Relaxed structures: F-43m AlSb(110) on Fm-3m CaO(100)

4 cells of AlSb(110) on 9 of CaO(100), with [1-11] along [011]; the film is strained by +1.0% and −4.8% in the plane and +1.1% along its normal. The learned potential PET-MAD placed the film on the substrate, for up to three pairs of terminations. DFT then relaxed up to 6 Å on each side of the interface, with the rest of the substrate held and the rest of the film rigid, and the same atoms of each slab alone.

The interface (44 Al, 72 Ca, 72 O and 44 Sb atoms), relaxed in r2SCAN+rVV10:
232
Lattice="-10.1675 0 0 -3.3892 -10.1675 0 0 0 56" pbc="T T F"
Ca -11.861 -8.476 7.119
Ca -8.472 -8.476 7.119
Ca -5.083 -8.476 7.119
Ca -11.861 -5.087 7.119
Ca -8.472 -5.087 7.119
Ca -5.083 -5.087 7.119
Ca -8.472 -1.698 7.119
Ca -5.083 -1.698 7.119
Ca -1.694 -1.698 7.119
O -10.168 -6.781 7.15
O -6.779 -6.781 7.15
O -3.39 -6.781 7.15
O -10.168 -3.392 7.15
O -6.779 -3.392 7.15
O -3.39 -3.392 7.15
O -6.779 -0.003 7.15
O -3.39 -0.003 7.15
O -0.001 -0.003 7.15
O -11.863 -8.473 9.495
O -8.474 -8.473 9.495
O -5.085 -8.473 9.495
Ca -10.167 -6.779 9.485
Ca -6.778 -6.779 9.485
Ca -3.389 -6.779 9.485
O -8.474 -5.084 9.495
O -5.085 -5.084 9.495
O -1.695 -5.084 9.495
Ca -10.167 -3.39 9.485
Ca -6.778 -3.39 9.485
Ca -3.389 -3.39 9.485
O -8.474 -1.695 9.495
O -5.085 -1.695 9.495
O -1.695 -1.695 9.495
Ca -10.167 -0.001 9.485
Ca -6.778 -0.001 9.485
Ca -3.389 -0.001 9.485
Ca -11.862 -8.473 11.877
Ca -8.473 -8.473 11.877
Ca -5.084 -8.473 11.877
O -10.168 -6.778 11.877
O -6.778 -6.778 11.877
O -3.389 -6.778 11.877
Ca -8.473 -5.084 11.877
Ca -5.084 -5.084 11.877
Ca -1.695 -5.084 11.877
O -10.168 -3.389 11.877
O -6.778 -3.389 11.877
O -3.389 -3.389 11.877
Ca -8.473 -1.695 11.877
Ca -5.084 -1.695 11.877
Ca -1.695 -1.695 11.877
O -6.778 0 11.877
O -3.389 0 11.877
O 0 0 11.877
O -11.862 -8.473 14.273
O -8.473 -8.473 14.273
O -5.084 -8.473 14.273
Ca -10.168 -6.778 14.273
Ca -6.778 -6.778 14.273
Ca -3.389 -6.778 14.273
O -8.473 -5.084 14.273
O -5.084 -5.084 14.273
O -1.695 -5.084 14.273
Ca -10.168 -3.389 14.273
Ca -6.778 -3.389 14.273
Ca -3.389 -3.389 14.273
O -8.473 -1.695 14.273
O -5.084 -1.695 14.273
O -1.695 -1.695 14.273
Ca -6.778 0 14.273
Ca -3.389 0 14.273
Ca 0 0 14.273
Ca -11.862 -8.473 16.67
Ca -8.473 -8.473 16.67
Ca -5.084 -8.473 16.67
O -10.168 -6.778 16.67
O -6.778 -6.778 16.67
O -3.389 -6.778 16.67
Ca -8.473 -5.084 16.67
Ca -5.084 -5.084 16.67
Ca -1.695 -5.084 16.67
O -10.168 -3.389 16.67
O -6.778 -3.389 16.67
O -3.389 -3.389 16.67
Ca -8.473 -1.695 16.67
Ca -5.084 -1.695 16.67
Ca -1.695 -1.695 16.67
O -6.778 0 16.67
O -3.389 0 16.67
O 0 0 16.67
O -11.862 -8.473 19.066
O -8.473 -8.473 19.066
O -5.084 -8.473 19.066
Ca -10.168 -6.778 19.066
Ca -6.778 -6.778 19.066
Ca -3.389 -6.778 19.066
O -8.473 -5.084 19.066
O -5.084 -5.084 19.066
O -1.695 -5.084 19.066
Ca -10.168 -3.389 19.066
Ca -6.778 -3.389 19.066
Ca -3.389 -3.389 19.066
O -8.473 -1.695 19.066
O -5.084 -1.695 19.066
O -1.695 -1.695 19.066
Ca -6.778 0 19.066
Ca -3.389 0 19.066
Ca 0 0 19.066
Ca -11.873 -8.482 21.412
Ca -5.073 -5.087 21.372
Ca -5.08 -1.682 21.419
Ca -1.689 -1.709 21.386
O -10.203 -10.123 21.479
Ca -8.478 -8.472 21.475
Ca -5.085 -8.447 21.454
O -10.21 -6.836 21.484
O -3.388 -6.767 21.503
O -6.748 -6.728 21.473
Ca -8.479 -5.088 21.452
Ca -1.695 -5.08 21.484
O -10.196 -3.352 21.471
O -6.753 -3.436 21.455
O -3.385 -3.385 21.483
Ca -8.481 -1.7 21.475
O -3.352 -0.026 21.476
O -0.004 -0.015 21.51
O -5.084 -8.399 23.627
O -5.058 -1.749 23.581
O -8.463 -5.173 23.679
O -1.774 -5.056 23.69
O -8.49 -1.687 23.733
O -8.483 -8.452 23.776
Ca -6.844 -3.307 23.828
Ca -6.852 -10.052 23.914
Ca -10.125 -6.764 23.876
Ca -10.168 -0.06 23.913
Ca -6.834 -6.827 24.004
Ca -3.355 -3.334 23.956
Ca -6.682 -0.116 24.022
Ca -3.437 -6.729 24.129
Ca -10.073 -3.514 24.11
O -11.859 -8.708 24.532
O -1.628 -1.73 24.585
O -5.024 -4.894 24.723
Al -12.201 -8.644 26.337
Al -2.01 -1.313 26.332
Al -5.322 -4.236 26.409
Sb -4.686 -1.518 26.545
Sb -4.724 -8.848 26.581
Sb -11.415 -6.169 26.712
Sb -7.964 -3.935 26.706
Al -8.939 -6.224 27.401
Sb -11.304 -10.165 28.539
Sb -1.123 -2.544 28.644
Sb -4.521 -5.256 28.765
Al -8.658 -2.55 28.832
Al -5.309 -0.323 28.814
Al -5.176 -7.821 28.934
Sb -7.811 -7.956 28.953
Al -1.916 -5.059 28.981
Al -12.01 -9.06 30.92
Al -8.677 -6.481 31.032
Al -5.318 -3.977 30.988
Sb -7.932 -3.91 31.009
Al -1.899 -1.419 30.96
Sb -4.45 -9.079 31.107
Sb -11.288 -6.489 31.052
Sb -4.521 -1.45 31.062
Sb -7.892 -7.748 33.219
Al -5.281 -7.745 33.218
Sb -4.503 -5.206 33.219
Al -1.892 -5.204 33.218
Al -8.67 -2.662 33.218
Sb -1.113 -2.664 33.219
Sb -7.892 -0.122 33.219
Al -5.281 -0.12 33.218
Al -12.059 -9.017 35.423
Sb -4.503 -9.018 35.423
Sb -11.281 -6.477 35.423
Al -8.67 -6.475 35.423
Sb -7.892 -3.935 35.423
Al -5.281 -3.933 35.423
Sb -4.503 -1.393 35.423
Al -1.892 -1.391 35.423
Sb -7.892 -7.748 37.628
Al -5.281 -7.745 37.627
Sb -4.503 -5.206 37.628
Al -1.892 -5.204 37.627
Al -8.67 -2.662 37.627
Sb -1.113 -2.664 37.628
Sb -7.892 -0.122 37.628
Al -5.281 -0.12 37.627
Al -12.059 -9.017 39.832
Sb -4.503 -9.018 39.832
Sb -11.281 -6.477 39.832
Al -8.67 -6.475 39.832
Sb -7.892 -3.935 39.832
Al -5.281 -3.933 39.832
Sb -4.503 -1.393 39.832
Al -1.892 -1.391 39.832
Sb -7.892 -7.748 42.037
Al -5.281 -7.745 42.036
Sb -4.503 -5.206 42.037
Al -1.892 -5.204 42.036
Al -8.67 -2.662 42.036
Sb -1.113 -2.664 42.037
Sb -7.892 -0.122 42.037
Al -5.281 -0.12 42.036
Al -12.064 -8.998 44.21
Al -8.675 -6.456 44.21
Al -5.286 -3.914 44.21
Al -1.897 -1.372 44.21
Sb -4.513 -8.993 44.263
Sb -11.291 -6.451 44.263
Sb -7.902 -3.909 44.263
Sb -4.513 -1.367 44.263
Sb -7.879 -7.752 46.389
Sb -4.49 -5.21 46.389
Sb -1.101 -2.669 46.389
Sb -7.879 -0.127 46.389
Al -5.255 -7.766 46.545
Al -1.866 -5.224 46.545
Al -8.644 -2.682 46.545
Al -5.255 -0.14 46.545
Al -12.392 -8.62 48.066
Al -9.003 -6.079 48.066
Al -5.614 -3.537 48.066
Al -2.224 -0.995 48.066
Sb -4.668 -8.866 48.915
Sb -11.447 -6.324 48.915
Sb -8.057 -3.782 48.915
Sb -4.668 -1.24 48.915

The strained slab of F-43m AlSb(110) alone (44 Al and 44 Sb atoms), relaxed in r2SCAN+rVV10:
88
Lattice="-10.1675 0 0 -3.3892 -10.1675 0 0 0 35.84" pbc="T T F"
Sb -4.685 -8.867 6.621
Sb -11.464 -6.326 6.621
Sb -8.075 -3.784 6.621
Sb -4.685 -1.242 6.621
Al -12.395 -8.642 7.445
Al -9.006 -6.1 7.445
Al -5.617 -3.558 7.445
Al -2.228 -1.016 7.445
Al -5.289 -7.784 9.001
Al -1.9 -5.242 9.001
Al -8.678 -2.7 9.001
Al -5.289 -0.159 9.001
Sb -7.91 -7.772 9.149
Sb -4.52 -5.23 9.149
Sb -1.131 -2.688 9.149
Sb -7.91 -0.146 9.149
Al -12.087 -9.009 11.337
Sb -4.538 -8.999 11.279
Sb -11.316 -6.458 11.279
Al -8.697 -6.467 11.337
Sb -7.927 -3.916 11.279
Al -5.308 -3.925 11.337
Sb -4.538 -1.374 11.279
Al -1.919 -1.383 11.337
Sb -7.915 -7.757 13.511
Al -5.304 -7.755 13.511
Sb -4.526 -5.215 13.511
Al -1.915 -5.213 13.511
Al -8.694 -2.671 13.511
Sb -1.137 -2.673 13.511
Sb -7.915 -0.131 13.511
Al -5.304 -0.129 13.511
Al -12.083 -9.026 15.716
Sb -4.526 -9.028 15.716
Sb -11.304 -6.486 15.716
Al -8.694 -6.484 15.716
Sb -7.915 -3.944 15.716
Al -5.304 -3.942 15.716
Sb -4.526 -1.402 15.716
Al -1.915 -1.4 15.716
Sb -7.915 -7.757 17.921
Al -5.304 -7.755 17.92
Sb -4.526 -5.215 17.921
Al -1.915 -5.213 17.92
Al -8.694 -2.671 17.92
Sb -1.137 -2.673 17.921
Sb -7.915 -0.131 17.921
Al -5.304 -0.129 17.92
Al -12.083 -9.026 20.125
Sb -4.526 -9.028 20.125
Sb -11.304 -6.486 20.125
Al -8.694 -6.484 20.125
Sb -7.915 -3.944 20.125
Al -5.304 -3.942 20.125
Sb -4.526 -1.402 20.125
Al -1.915 -1.4 20.125
Sb -7.915 -7.757 22.33
Al -5.304 -7.755 22.329
Sb -4.526 -5.215 22.33
Al -1.915 -5.213 22.329
Al -8.694 -2.671 22.329
Sb -1.137 -2.673 22.33
Sb -7.915 -0.131 22.33
Al -5.304 -0.129 22.329
Al -12.088 -9.007 24.503
Al -8.699 -6.465 24.503
Al -5.309 -3.923 24.503
Al -1.92 -1.381 24.503
Sb -4.537 -9.002 24.556
Sb -11.315 -6.46 24.556
Sb -7.926 -3.918 24.556
Sb -4.537 -1.377 24.556
Sb -7.903 -7.762 26.681
Sb -4.513 -5.22 26.681
Sb -1.124 -2.678 26.681
Sb -7.903 -0.136 26.681
Al -5.279 -7.775 26.838
Al -1.89 -5.233 26.838
Al -8.668 -2.692 26.838
Al -5.279 -0.15 26.838
Al -12.416 -8.63 28.359
Al -9.027 -6.088 28.359
Al -5.637 -3.546 28.359
Al -2.248 -1.004 28.359
Sb -4.692 -8.875 29.208
Sb -11.47 -6.334 29.208
Sb -8.081 -3.792 29.208
Sb -4.692 -1.25 29.208
